Relaxed structures: CoAl(110) on BaO-ended BaZrO3(001) (cubic perovskite structure)

The metal film is strained to fit the substrate, and the learned potential PET-MAD placed it. DFT then relaxed the substrate's upper half and the film's two nearest planes, with the rest of the film rigid.

The interface (24 Al, 8 Ba, 24 Co, 24 O and 8 Zr atoms), relaxed in r2SCAN+rVV10:
88
Lattice="4.1933 4.1933 0 -8.3866 8.3866 0 0 0 26.1627" pbc="T T F"
Zr -2.096 2.097 5.516
O 0 2.097 5.503
Zr 2.097 2.097 5.516
O -2.097 4.193 5.5
O 2.096 4.193 5.5
Zr -6.29 6.29 5.516
O -4.194 6.29 5.503
Zr -2.096 6.29 5.516
O 0 6.29 5.503
O -6.29 8.386 5.5
O -2.097 8.386 5.5
O -4.194 10.483 5.503
Ba 0 0 7.491
O -2.097 2.097 7.491
O 2.097 2.097 7.491
Ba -4.193 4.193 7.491
Ba 0 4.193 7.491
O -6.29 6.29 7.491
O -2.097 6.29 7.491
Ba -4.193 8.387 7.491
O -0.027 2.132 9.575
O 2.094 4.226 9.636
O -4.162 6.289 9.636
O -6.303 8.379 9.558
O -2.062 8.361 9.573
Zr -6.286 10.47 9.627
O -4.202 10.472 9.557
Zr -2.111 10.489 9.627
Zr -2.072 2.09 9.651
Zr -2.105 6.317 9.652
O -2.094 4.205 9.762
O 0.01 6.294 9.763
Ba 0.085 4.12 11.569
Ba -4.267 4.28 11.569
Ba -4.268 8.453 11.576
O -6.333 10.425 11.605
O -2.159 10.438 11.604
Ba -4.13 12.507 11.575
O -1.899 2.012 11.889
O -2.187 6.494 11.89
Al -1.822 1.98 13.743
Al -2.223 6.575 13.745
Al -5.067 9.725 14.749
Co 0.778 1.638 14.774
Co 3.056 3.835 14.791
Al 0.598 4.123 14.787
Co -1.858 4.324 14.772
Al -4.28 4.808 14.786
Co 0.12 6.545 14.773
Co -4.568 7.266 14.79
Al -7.066 7.532 14.751
Co -2.573 9.184 14.774
Al -0.139 0.603 16.692
Al 1.96 2.699 16.668
Co -0.481 3.028 16.723
Al -2.923 3.363 16.669
Co 1.627 5.15 16.725
Al -0.849 5.481 16.667
Co -3.254 5.839 16.724
Al -5.706 6.172 16.668
Co -1.184 7.924 16.722
Al -3.608 8.266 16.692
Co -6.072 8.633 16.728
Co -3.965 10.719 16.727
Co 0.922 1.64 18.652
Al -1.524 1.989 18.652
Co 3.019 3.736 18.652
Al 0.573 4.086 18.652
Co -1.873 4.435 18.652
Al -4.319 4.784 18.652
Co 0.223 6.532 18.652
Al -2.223 6.881 18.652
Co -4.669 7.231 18.652
Al -7.115 7.58 18.652
Co -2.572 9.327 18.652
Al -5.018 9.677 18.652
Al -0.126 0.591 20.644
Al 1.97 2.688 20.644
Co -0.476 3.037 20.644
Al -2.922 3.387 20.644
Co 1.621 5.134 20.644
Al -0.825 5.483 20.644
Co -3.271 5.833 20.644
Al -5.717 6.182 20.644
Co -1.174 7.929 20.644
Al -3.621 8.279 20.644
Co -6.067 8.628 20.644
Co -3.97 10.725 20.644

The substrate's slab alone (8 Ba, 24 O and 8 Zr atoms), relaxed in r2SCAN+rVV10:
40
Lattice="4.1933 4.1933 0 -8.3866 8.3866 0 0 0 26.1627" pbc="T T F"
Zr -2.096 2.097 5.516
O 0 2.097 5.503
Zr 2.097 2.097 5.516
O -2.097 4.193 5.5
O 2.096 4.193 5.5
Zr -6.29 6.29 5.516
O -4.194 6.29 5.503
Zr -2.096 6.29 5.516
O 0 6.29 5.503
O -6.29 8.386 5.5
O -2.097 8.386 5.5
O -4.194 10.483 5.503
Ba 0 0 7.491
O -2.097 2.097 7.491
O 2.097 2.097 7.491
Ba -4.193 4.193 7.491
Ba 0 4.193 7.491
O -6.29 6.29 7.491
O -2.097 6.29 7.491
Ba -4.193 8.387 7.491
O -2.084 4.193 9.633
O 0.001 6.303 9.629
O -6.279 8.386 9.633
O -4.194 10.494 9.633
O -0.001 2.086 9.656
Zr 2.091 2.099 9.669
O 2.088 4.195 9.659
O -4.192 6.281 9.661
Zr -2.096 6.287 9.676
Zr 2.095 6.289 9.674
O -2.109 8.386 9.656
Zr -2.095 10.477 9.67
Ba -4.232 8.402 11.549
Ba -4.179 12.54 11.549
Ba -0.033 4.19 11.559
Ba 0 8.348 11.559
O -2.117 2.153 11.703
O -6.316 6.33 11.694
O -2.035 6.272 11.703
O -6.252 10.463 11.694

The substrate's slab alone (8 Ba, 24 O and 8 Zr atoms), relaxed in r2SCAN+rVV10:
40
Lattice="4.1933 4.1933 0 -8.3866 8.3866 0 0 0 26.1627" pbc="T T F"
Zr -2.096 2.097 5.516
O 0 2.097 5.503
Zr 2.097 2.097 5.516
O -2.097 4.193 5.5
O 2.096 4.193 5.5
Zr -6.29 6.29 5.516
O -4.194 6.29 5.503
Zr -2.096 6.29 5.516
O 0 6.29 5.503
O -6.29 8.386 5.5
O -2.097 8.386 5.5
O -4.194 10.483 5.503
Ba 0 0 7.491
O -2.097 2.097 7.491
O 2.097 2.097 7.491
Ba -4.193 4.193 7.491
Ba 0 4.193 7.491
O -6.29 6.29 7.491
O -2.097 6.29 7.491
Ba -4.193 8.387 7.491
O 0 2.095 9.644
O -2.096 4.193 9.643
O 2.097 4.193 9.643
O -4.193 6.288 9.644
O 0 6.288 9.644
O -6.289 8.386 9.643
O -2.096 8.386 9.643
O -4.193 10.482 9.644
Zr -2.098 2.1 9.671
Zr 2.095 2.1 9.671
Zr -6.291 6.294 9.671
Zr -2.098 6.294 9.671
Ba -0.006 0.019 11.556
Ba -4.2 4.212 11.556
Ba -0.007 4.212 11.556
Ba -4.2 8.405 11.556
O -2.091 6.274 11.696
O 2.102 6.274 11.696
O -6.284 10.467 11.696
O -2.091 10.467 11.696

The strained film alone (24 Al and 24 Co atoms), relaxed in r2SCAN+rVV10:
48
Lattice="4.1933 4.1933 0 -8.3866 8.3866 0 0 0 26.1627" pbc="T T F"
Al -1.478 2.375 13.827
Al 0.619 4.472 13.827
Al -4.273 5.171 13.827
Al -2.176 7.267 13.827
Al -7.069 7.966 13.827
Al -4.972 10.063 13.827
Co 0.969 2.023 13.963
Co 3.066 4.119 13.963
Co -1.826 4.818 13.963
Co 0.27 6.915 13.963
Co -4.622 7.614 13.963
Co -2.525 9.71 13.963
Al -0.08 0.975 15.841
Al 2.016 3.072 15.841
Al -2.876 3.771 15.841
Al -0.779 5.867 15.841
Al -5.671 6.566 15.841
Al -3.575 8.663 15.841
Co -0.429 3.421 15.882
Co 1.667 5.517 15.882
Co -3.225 6.216 15.882
Co -1.128 8.313 15.882
Co -6.02 9.012 15.882
Co -3.924 11.108 15.882
Co 0.969 2.022 17.812
Al -1.478 2.372 17.812
Co 3.065 4.119 17.812
Al 0.619 4.468 17.812
Co -1.827 4.818 17.812
Al -4.273 5.167 17.812
Co 0.27 6.915 17.812
Al -2.176 7.264 17.812
Co -4.622 7.613 17.812
Al -7.069 7.963 17.812
Co -2.526 9.71 17.812
Al -4.972 10.059 17.812
Al -0.08 0.974 19.804
Al 2.017 3.071 19.804
Co -0.429 3.42 19.804
Al -2.875 3.77 19.804
Co 1.667 5.517 19.804
Al -0.779 5.866 19.804
Co -3.225 6.216 19.804
Al -5.671 6.565 19.804
Co -1.128 8.312 19.804
Al -3.574 8.662 19.804
Co -6.02 9.011 19.804
Co -3.924 11.108 19.804
